Relaxed point defects in ZrTiN2 (P4/mmm)

Each is one defect in a periodic cell, named by the atoms that it adds and removes. Nearby atoms may have rearranged, and its site needn't be the most stable one. Unless it was free, the lattice is the bulk crystal's, which may come from another functional.

One Ti vacancy (N34Ti16Zr17), relaxed in r2SCAN:
67
Lattice="3.1411 0 8.8544 6.2823 -6.2823 -4.4272 9.4234 3.1411 0" pbc="T T T"
Zr 6.302 -6.266 -4.376
Ti 10.93 -4.714 -2.2
N 15.603 -3.245 -2.208
N 3.155 -3.123 -2.203
N 12.565 -3.141 -2.214
N 6.18 -3.035 -2.212
N 9.526 -3.037 -2.219
Ti 7.856 -1.621 -2.216
Ti 14.199 -1.569 -2.227
Ti 11.028 -1.502 -2.208
Zr 9.404 -3.158 -0.052
N 10.988 -4.71 -0.027
Zr 6.312 -3.173 -0.049
Zr 12.571 -3.133 -0.017
Zr 15.725 -3.126 -0.038
N 4.712 -1.571 0
N 7.851 -1.573 -0.005
N 10.993 -1.572 0
N 14.139 -1.569 -0.004
Zr 3.112 0.032 0.049
Zr 6.274 -0.008 -0.02
Zr 9.423 0 0
Zr 12.572 0.008 0.02
N 4.708 1.569 0.004
N 7.854 1.572 0
N 10.996 1.573 0.005
N 7.854 -4.713 0.152
Ti 10.986 -4.752 2.156
N 6.303 -3.163 2.206
N 9.421 -3.149 2.214
N 12.561 -3.139 2.214
N 15.71 -3.144 2.213
Ti 4.784 -1.598 2.209
Ti 7.844 -1.599 2.207
Ti 10.989 -1.599 2.211
Ti 14.18 -1.581 2.222
N 3.243 -0.106 2.212
N 6.268 -0.018 2.203
N 9.422 -0.017 2.215
N 12.57 -0.012 2.218
Ti 7.819 1.502 2.208
Ti 10.99 1.621 2.216
Ti 7.861 -4.671 2.272
N 10.992 -4.71 4.275
Zr 6.293 -3.143 4.442
Zr 15.699 -3.15 4.445
N 4.707 -1.571 4.428
N 7.858 -1.571 4.427
N 10.995 -1.569 4.432
N 14.135 -1.571 4.43
Zr 3.105 0.018 4.379
Zr 6.271 0.002 4.413
Zr 9.425 0.003 4.432
Zr 12.563 -0.003 4.423
N 7.853 1.571 4.424
N 10.993 1.569 4.423
N 7.859 -4.714 4.454
Zr 9.46 -3.159 4.475
Zr 12.545 -3.156 4.466
Ti 4.721 -1.542 6.648
Ti 7.781 -1.544 6.645
N 3.143 0.008 6.64
N 6.262 0.021 6.648
N 9.418 0.012 6.636
N 12.566 0.017 6.64
Ti 7.808 1.581 6.632
Ti 10.999 1.599 6.643

One Zr vacancy (N34Ti17Zr16), relaxed in r2SCAN:
67
Lattice="3.1411 0 8.8544 6.2823 -6.2823 -4.4272 9.4234 3.1411 0" pbc="T T T"
Ti 7.78 -4.78 -2.304
Ti 11.012 -4.703 -2.253
Ti 14.243 -1.679 -2.289
N 6.276 -3.159 -2.218
N 3.141 -3.141 -2.214
N 9.43 -3.143 -2.214
N 12.581 -3.136 -2.214
N 15.714 -3.149 -2.203
Ti 7.853 -1.571 -2.214
Ti 11.026 -1.536 -2.216
N 7.858 -4.72 0.005
N 10.985 -4.708 0.003
Zr 6.289 -3.159 0
Zr 12.573 -3.154 0.01
Zr 9.422 -3.138 -0.007
N 4.678 -1.578 -0.014
N 7.859 -1.563 -0.001
N 10.987 -1.566 -0.001
N 14.154 -1.596 -0.011
Zr 3.041 -0.005 -0.003
Zr 6.245 -0.046 -0.008
Zr 12.6 -0.043 -0.007
Zr 9.422 0.071 0.003
N 7.817 1.53 0.009
N 11.017 1.534 -0.009
N 4.712 1.571 0
Zr 15.709 -3.142 0.074
Ti 7.921 1.638 2.137
Ti 10.888 1.655 2.128
N 6.295 -3.14 2.216
N 9.427 -3.147 2.213
N 12.573 -3.145 2.22
N 15.73 -3.147 2.248
Ti 4.66 -1.594 2.182
Ti 7.81 -1.565 2.209
Ti 11.036 -1.576 2.219
Ti 14.187 -1.548 2.245
N 3.116 0.006 2.179
N 6.274 0.004 2.207
N 9.42 0.006 2.214
N 12.552 -0.001 2.212
Ti 7.958 -4.796 2.3
Ti 10.926 -4.779 2.29
N 7.829 -4.675 4.436
N 11.03 -4.671 4.418
Zr 9.425 -3.213 4.424
Zr 6.247 -3.099 4.434
Zr 12.602 -3.095 4.436
Zr 15.806 -3.136 4.43
N 7.86 -1.575 4.428
N 10.988 -1.578 4.428
N 14.169 -1.563 4.441
N 4.693 -1.545 4.438
Zr 3.138 0.001 4.353
Zr 6.273 0.013 4.417
Zr 9.425 -0.004 4.434
Zr 12.558 0.018 4.427
N 7.862 1.567 4.424
N 10.989 1.579 4.422
Ti 7.82 -1.605 6.643
N 3.133 0.008 6.63
N 6.266 -0.005 6.641
N 9.417 0.002 6.641
N 12.571 0.018 6.645
Ti 4.604 -1.462 6.716
Ti 7.834 1.562 6.68
Ti 11.067 1.639 6.731

One N vacancy (N33Ti17Zr17), relaxed in r2SCAN:
67
Lattice="3.1411 0 8.8544 6.2823 -6.2823 -4.4272 9.4234 3.1411 0" pbc="T T T"
Ti 10.994 -4.712 -2.214
Ti 7.943 -4.631 -2.224
N 6.283 -3.13 -2.212
N 9.437 -3.124 -2.213
N 12.545 -3.149 -2.221
Ti 11.003 -1.595 -2.206
Ti 14.05 -1.472 -2.21
N 7.857 -4.707 -0.012
N 10.993 -4.711 0.014
Zr 6.284 -3.153 -0.009
Zr 9.423 -3.146 0.01
Zr 12.577 -3.141 -0.011
Zr 15.713 -3.142 0.004
N 4.715 -1.568 -0.006
N 7.853 -1.571 0
N 10.99 -1.573 0.006
N 14.133 -1.568 -0.018
Zr 3.128 0 0.011
Zr 6.283 0.005 -0.01
Zr 9.422 0.012 0.009
Zr 12.565 0 0
N 7.849 1.566 0.012
N 10.996 1.568 0.018
Ti 7.849 -4.734 2.214
Ti 10.984 -4.729 2.25
N 6.285 -3.136 2.204
N 9.426 -3.146 2.222
N 12.564 -3.143 2.205
N 15.698 -3.136 2.195
Ti 7.867 -1.56 2.221
Ti 10.989 -1.564 2.22
Ti 14.137 -1.567 2.181
Ti 4.702 -1.546 2.206
N 3.161 0.008 2.221
N 6.269 -0.017 2.213
N 9.423 -0.012 2.212
N 12.586 -0.01 2.22
Ti 7.763 1.49 2.224
Ti 11.079 1.472 2.21
N 7.848 -4.706 4.436
N 10.998 -4.707 4.443
Zr 9.423 -3.153 4.437
Zr 6.282 -3.145 4.411
Zr 12.571 -3.144 4.417
Zr 15.719 -3.14 4.43
Zr 18.84 -3.14 4.423
N 4.711 -1.571 4.437
N 7.853 -1.569 4.428
N 10.994 -1.572 4.427
N 14.136 -1.57 4.418
Zr 3.128 -0.001 4.425
Zr 6.276 0.003 4.437
Zr 9.424 0.011 4.418
Zr 12.565 0.004 4.443
N 7.848 1.566 4.412
N 10.999 1.564 4.419
Ti 7.857 -1.578 6.634
Ti 10.98 -1.581 6.633
N 6.283 0.002 6.65
N 9.421 0.005 6.632
N 15.685 0.01 6.634
Ti 7.863 1.588 6.605
Ti 10.998 1.593 6.641
Ti 4.709 -1.574 6.673
N 3.148 -0.005 6.659
N 12.562 -0.005 6.651
N 7.854 1.57 8.84
